Relaxed structures from a DFT study of the aqueous cleavage of the Si-O bond of SiF3-OSiH3 (a cluster model of SiO2) by water (helped by HF); 3 further explicit waters

They can include metastable forms and fragments. Learned potentials proposed many of the starting structures.

The reactants' complex (4 F, 12 H, 5 O and 2 Si atoms, singlet), relaxed in B3LYP-D4 in a continuum of water:
23
pbc="F F F"
F -0.717 0.095 1.359
Si -0.943 1.654 1.188
F -2.016 1.912 0.05
F -1.675 2.097 2.532
O 0.383 2.499 1.045
Si 1.761 2.943 0.221
O 1.101 -2.723 0.888
F 2.096 -1.257 -0.73
O -1.978 -1.073 -1.573
O -1.484 -2.934 0.347
O 0.184 0.604 -1.284
H 2.37 4.033 1.013
H 1.394 3.431 -1.125
H 2.679 1.789 0.143
H 0.118 -2.815 0.701
H 1.17 -2.348 1.78
H 1.669 -1.881 -0.022
H -2.776 -0.556 -1.381
H -1.231 -0.43 -1.499
H -1.709 -3.799 -0.028
H -1.703 -2.274 -0.363
H 0.925 -0.026 -1.147
H 0.383 1.059 -2.116

The products' complex (4 F, 12 H, 5 O and 2 Si atoms, singlet), relaxed in B3LYP-D4 in a continuum of water:
23
pbc="F F F"
F 0.327 0.748 -4.258
Si 0.815 0.547 -2.711
F -0.62 -0.243 -2.342
F 2.281 1.32 -3.07
O -0.763 -1.322 0.974
Si -1.323 -2.133 2.32
O -0.268 2.564 2.467
F 0.846 -2.56 -0.776
O 0.429 1.721 -1.572
O -1.067 1.193 0.442
O 1.652 -0.865 -2.3
H -0.19 -2.591 3.159
H -2.141 -3.302 1.916
H -2.147 -1.148 3.053
H 0.533 2.192 2.871
H -0.174 -1.784 0.33
H -0.743 1.725 1.255
H 1.094 2.414 -1.437
H -0.476 1.427 -0.359
H -0.926 2.576 3.181
H -0.945 0.203 0.643
H 1.186 -1.864 -1.43
H 2.62 -0.817 -2.355

An intermediate (4 F, 12 H, 5 O and 2 Si atoms, singlet), relaxed in B3LYP-D4 in a continuum of water:
23
pbc="F F F"
F -1.187 -0.721 1.393
Si -0.181 0.579 1.819
F -1.01 0.723 3.216
F 0.858 1.816 2.32
O -0.631 1.416 0.459
Si -0.178 2.918 -0.108
O -1.6 -0.044 -1.7
F 1.109 -0.436 1.73
O 0.272 -1.79 -1.73
O -0.482 -3.133 0.326
O 2.358 -0.542 -0.853
H -0.53 3.977 0.863
H -0.94 3.117 -1.361
H 1.273 2.946 -0.401
H -2.465 -0.461 -1.561
H -1.401 0.438 -0.864
H -0.727 -2.354 0.87
H 0.024 -2.405 -0.946
H 1.109 -1.281 -1.434
H 0.231 -3.576 0.812
H -0.491 -1.098 -1.774
H 2.171 -0.461 0.101
H 2.418 0.371 -1.177

An intermediate (4 F, 12 H, 5 O and 2 Si atoms, singlet), relaxed in B3LYP-D4 in a continuum of water:
23
pbc="F F F"
F -0.645 0.44 -1.8
Si 0.156 -0.856 -1.109
F 1.106 -2.082 -0.442
F 0.243 -1.59 -2.564
O -1.129 -1.191 -0.112
Si -1.402 -2.402 1
O 3.359 -0.339 0.88
F -1.464 2.973 0.498
O -2.811 0.996 0.164
O 1.04 2.731 -0.509
O 1.361 0.256 -0.593
H -2.774 -2.177 1.508
H -0.436 -2.314 2.118
H -1.316 -3.73 0.352
H 3.588 -1.282 0.849
H 4.163 0.125 0.595
H -2.031 2.13 0.37
H -2.235 0.206 0.025
H -3.349 0.797 0.947
H 1.061 3.143 -1.387
H 0.127 2.883 -0.168
H 1.222 1.301 -0.604
H 2.168 -0.02 -0.019

An intermediate (4 F, 12 H, 5 O and 2 Si atoms, singlet), relaxed in B3LYP-D4 in a continuum of water:
23
pbc="F F F"
F 0.017 -0.165 -1.37
Si 0.732 -1.391 -0.464
F 1.519 -2.62 0.425
F 1.116 -2.183 -1.845
O -0.731 -1.743 0.267
Si -1.162 -2.938 1.344
O 1.372 3.247 -1.93
F -1.384 2.209 1.017
O 1.116 2.212 0.401
O -2.531 0.287 0.218
O 1.767 -0.24 0.199
H -2.615 -2.765 1.571
H -0.443 -2.782 2.629
H -0.906 -4.28 0.774
H 2.199 3.748 -2.028
H 1.417 2.552 -2.607
H -1.897 1.355 0.647
H 1.224 2.633 -0.53
H 0.141 2.228 0.639
H -2.87 0.443 -0.679
H -1.879 -0.459 0.139
H 2.399 -0.571 0.856
H 1.4 1.224 0.329

An intermediate (4 F, 12 H, 5 O and 2 Si atoms, singlet), relaxed in B3LYP-D4 in a continuum of water:
23
pbc="F F F"
F 0.2 1.769 -2.589
Si 0.962 0.808 -1.52
F 2.167 0.453 -2.601
F 2.005 1.484 -0.477
O -0.396 1.376 -0.313
Si -1.915 2.046 -0.662
O 0.521 -0.755 -1.318
F 0.376 -1.924 2.16
O 1.907 -2.378 0.384
O -0.002 0.781 2.093
O -1.599 -1.483 0.146
H -2.555 1.239 -1.719
H -1.738 3.447 -1.095
H -2.671 1.976 0.604
H -0.309 -0.968 -0.805
H 0.776 1.234 2.456
H -1.126 -1.763 0.952
H 1.552 -1.822 -0.355
H 2.799 -2.041 0.57
H 1.083 -2.132 1.412
H 0.18 -0.18 2.187
H -2.003 -2.294 -0.2
H -0.213 1.127 0.691
